Relaxed structures from a DFT study of a free-standing (010) film of 2 cation layers cut from non-polar orthorhombic (Pbcn) HfO2; indexed on a 4.9 × 5.7 × 5.2 Å cell, bare

They can include metastable forms, forms that only their symmetry keeps from distorting, and reference structures, such as a clean host or a free molecule. Many lattices were held, and may come from another functional. Learned potentials proposed many of the starting structures, and made any amorphous part.

A film (4 Hf and 8 O atoms), relaxed in r2SCAN+rVV10:
12
Lattice="4.8995 0 0 0 5.2045 0 0 0 18.5" pbc="T T F"
O 1.225 0.126 7
O 3.708 2.523 7.001
Hf 0.016 3.927 7.76
Hf 2.466 1.325 8.034
O 1.303 2.833 8.76
O 3.63 5.023 8.761
O 1.302 0.23 9.739
O 3.631 2.421 9.739
Hf 2.466 3.926 10.465
Hf 0.016 1.324 10.741
O 1.225 2.728 11.499
O 3.706 5.125 11.5
